Relaxed structures from a DFT study of the step PH3(g) → PH2* + H* (at two bonded surface atoms (bare Si and bare Si)) on otherwise H-covered Si(110)

They can include metastable forms, forms that only their symmetry keeps from distorting, and reference structures, such as a clean host or a free molecule. Many lattices were held, and may come from another functional. Learned potentials proposed many of the starting structures, and made any amorphous part.

A slab (25 H, 1 P and 60 Si atoms), relaxed in r2SCAN+rVV10 with the first 24 atoms held:
86
Lattice="11.5311 0 0 0 10.8716 0 0 0 21" pbc="T T F"
H 0 0.499 4.75
H 3.844 0.499 4.75
H 7.687 0.499 4.75
H 1.922 3.578 4.75
H 5.766 3.578 4.75
H 9.609 3.578 4.75
H 0 5.934 4.75
H 3.844 5.934 4.75
H 7.687 5.934 4.75
H 1.922 9.014 4.75
H 5.766 9.014 4.75
H 9.609 9.014 4.75
Si 0 1.359 5.967
Si 3.844 1.359 5.967
Si 7.687 1.359 5.967
Si 1.922 2.718 5.967
Si 5.766 2.718 5.967
Si 9.609 2.718 5.967
Si 0 6.795 5.967
Si 3.844 6.795 5.967
Si 7.687 6.795 5.967
Si 1.922 8.154 5.967
Si 5.766 8.154 5.967
Si 9.609 8.154 5.967
Si 0 -0.001 7.878
Si 3.845 0.001 7.878
Si 7.685 0.001 7.878
Si 1.924 4.079 7.877
Si 5.765 4.075 7.887
Si 9.608 4.078 7.877
Si 0 5.43 7.875
Si 3.845 5.434 7.879
Si 7.686 5.433 7.878
Si 1.923 9.514 7.878
Si 5.766 9.513 7.879
Si 9.608 9.513 7.878
Si 0.001 1.371 9.787
Si 3.847 1.363 9.794
Si 7.685 1.365 9.793
Si 1.926 2.723 9.795
Si 5.766 2.727 9.821
Si 9.607 2.722 9.795
Si 3.844 6.789 9.8
Si 7.686 6.787 9.799
Si 11.53 6.787 9.791
Si 1.919 8.145 9.788
Si 5.766 8.146 9.793
Si 9.61 8.145 9.789
Si 0.001 0.013 11.699
Si 1.922 4.077 11.718
Si 9.608 4.075 11.72
Si 3.841 5.441 11.73
Si 7.687 5.436 11.728
Si 11.53 5.435 11.716
Si 1.911 9.515 11.693
Si 5.769 9.505 11.708
Si 9.619 9.522 11.691
Si 3.841 10.853 11.693
Si 7.691 10.864 11.697
Si 5.76 4.079 11.765
Si 3.837 1.331 13.602
Si 7.685 1.343 13.609
Si 11.529 1.364 13.619
Si 1.927 2.696 13.616
Si 9.6 2.697 13.623
Si 0.002 6.816 13.616
Si 3.831 6.834 13.623
Si 7.713 6.836 13.615
Si 1.913 8.171 13.61
Si 5.771 8.151 13.629
Si 9.627 8.176 13.605
Si 5.756 2.67 13.664
H 0.002 0.483 14.826
H 3.825 0.465 14.821
H 7.693 0.47 14.822
H 1.93 3.564 14.834
H 9.59 3.567 14.84
H 7.781 5.989 14.843
H 11.529 5.954 14.837
H 1.904 9.049 14.82
H 5.772 9.034 14.835
H 9.629 9.05 14.818
H 3.789 5.987 14.85
H 6.127 4.838 15.471
H 4.317 3.872 15.727
P 5.693 3.524 15.774

A slab (25 H, 1 P and 60 Si atoms), relaxed in rev-vdW-DF2 with the first 24 atoms held:
86
Lattice="11.5311 0 0 0 10.8716 0 0 0 21" pbc="T T F"
H 0 0.499 4.75
H 3.844 0.499 4.75
H 7.687 0.499 4.75
H 1.922 3.578 4.75
H 5.766 3.578 4.75
H 9.609 3.578 4.75
H 0 5.934 4.75
H 3.844 5.934 4.75
H 7.687 5.934 4.75
H 1.922 9.014 4.75
H 5.766 9.014 4.75
H 9.609 9.014 4.75
Si 0 1.359 5.967
Si 3.844 1.359 5.967
Si 7.687 1.359 5.967
Si 1.922 2.718 5.967
Si 5.766 2.718 5.967
Si 9.609 2.718 5.967
Si 0 6.795 5.967
Si 3.844 6.795 5.967
Si 7.687 6.795 5.967
Si 1.922 8.154 5.967
Si 5.766 8.154 5.967
Si 9.609 8.154 5.967
Si -0.001 0.002 7.891
Si 3.845 0.004 7.891
Si 7.685 0.004 7.891
Si 1.924 4.076 7.89
Si 5.765 4.072 7.901
Si 9.607 4.075 7.89
Si -0.001 5.433 7.888
Si 3.845 5.437 7.892
Si 7.686 5.436 7.891
Si 1.923 9.51 7.891
Si 5.765 9.509 7.893
Si 9.607 9.51 7.891
Si 0.001 1.37 9.811
Si 3.848 1.362 9.818
Si 7.684 1.364 9.818
Si 1.926 2.726 9.82
Si 5.765 2.732 9.849
Si 9.606 2.725 9.821
Si 3.844 6.785 9.826
Si 7.685 6.783 9.826
Si 11.529 6.784 9.817
Si 1.918 8.145 9.813
Si 5.766 8.147 9.818
Si 9.609 8.146 9.814
Si 0 0.018 11.735
Si 1.909 9.512 11.728
Si 5.769 9.502 11.744
Si 9.62 9.518 11.726
Si 3.84 10.855 11.726
Si 7.691 10.866 11.731
Si 1.922 4.074 11.757
Si 5.759 4.075 11.807
Si 9.607 4.072 11.758
Si 3.84 5.445 11.771
Si 7.686 5.44 11.769
Si 11.529 5.438 11.755
Si 3.836 1.322 13.654
Si 7.686 1.335 13.662
Si 11.528 1.36 13.674
Si 1.927 2.698 13.671
Si 5.755 2.669 13.72
Si 9.6 2.702 13.678
Si 0.003 6.812 13.671
Si 3.829 6.835 13.678
Si 7.714 6.836 13.67
Si 1.911 8.179 13.664
Si 5.771 8.159 13.685
Si 9.628 8.183 13.659
H 3.822 0.436 14.875
H 7.695 0.442 14.877
H 0.001 0.458 14.882
H 1.931 3.584 14.892
H 9.589 3.591 14.896
H 11.529 5.931 14.894
H 3.785 5.971 14.909
H 7.784 5.972 14.901
H 1.901 9.077 14.875
H 5.772 9.062 14.892
H 9.63 9.077 14.873
H 6.172 4.827 15.549
H 4.316 3.914 15.777
P 5.691 3.515 15.85

A slab (25 H, 1 P and 60 Si atoms), relaxed in PBEsol with the first 24 atoms held:
86
Lattice="11.5311 0 0 0 10.8716 0 0 0 21" pbc="T T F"
H 0 0.499 4.75
H 3.844 0.499 4.75
H 7.687 0.499 4.75
H 1.922 3.578 4.75
H 5.766 3.578 4.75
H 9.609 3.578 4.75
H 0 5.934 4.75
H 3.844 5.934 4.75
H 7.687 5.934 4.75
H 1.922 9.014 4.75
H 5.766 9.014 4.75
H 9.609 9.014 4.75
Si 0 1.359 5.967
Si 3.844 1.359 5.967
Si 7.687 1.359 5.967
Si 1.922 2.718 5.967
Si 5.766 2.718 5.967
Si 9.609 2.718 5.967
Si 0 6.795 5.967
Si 3.844 6.795 5.967
Si 7.687 6.795 5.967
Si 1.922 8.154 5.967
Si 5.766 8.154 5.967
Si 9.609 8.154 5.967
Si 3.845 0.001 7.878
Si 7.686 0.001 7.878
Si 1.924 4.078 7.877
Si 5.766 4.074 7.888
Si 9.608 4.077 7.877
Si 0 5.43 7.874
Si 3.845 5.433 7.879
Si 7.686 5.433 7.879
Si 1.923 9.513 7.879
Si 5.766 9.512 7.879
Si 9.608 9.513 7.879
Si 0 10.87 7.878
Si 0 1.369 9.788
Si 3.846 1.365 9.793
Si 7.685 1.365 9.793
Si 1.924 2.722 9.796
Si 5.766 2.728 9.824
Si 9.607 2.722 9.796
Si 0 6.784 9.791
Si 3.846 6.787 9.799
Si 7.686 6.786 9.8
Si 1.919 8.142 9.788
Si 5.766 8.145 9.792
Si 9.611 8.143 9.789
Si 0.001 0.012 11.702
Si 1.923 4.075 11.721
Si 9.608 4.074 11.721
Si 0 5.434 11.717
Si 3.843 5.438 11.73
Si 7.687 5.436 11.73
Si 1.911 9.513 11.693
Si 5.767 9.507 11.703
Si 9.62 9.515 11.693
Si 3.838 10.854 11.69
Si 7.693 10.859 11.693
Si 5.764 4.075 11.77
Si 3.839 1.326 13.603
Si 7.689 1.333 13.607
Si 0 1.364 13.622
Si 1.932 2.693 13.62
Si 9.6 2.694 13.622
Si 0.001 6.813 13.618
Si 3.83 6.837 13.618
Si 7.704 6.838 13.617
Si 1.91 8.17 13.612
Si 5.766 8.158 13.624
Si 9.624 8.172 13.611
Si 5.762 2.661 13.667
H 3.824 0.445 14.828
H 7.703 0.45 14.831
H 0.001 0.473 14.838
H 1.945 3.569 14.85
H 9.589 3.571 14.85
H 0 5.94 14.848
H 5.767 9.048 14.842
H 1.904 9.057 14.832
H 9.629 9.057 14.832
H 3.799 5.979 14.859
H 7.739 5.982 14.859
H 6.635 4.558 15.549
H 4.572 4.304 15.583
P 5.725 3.472 15.787
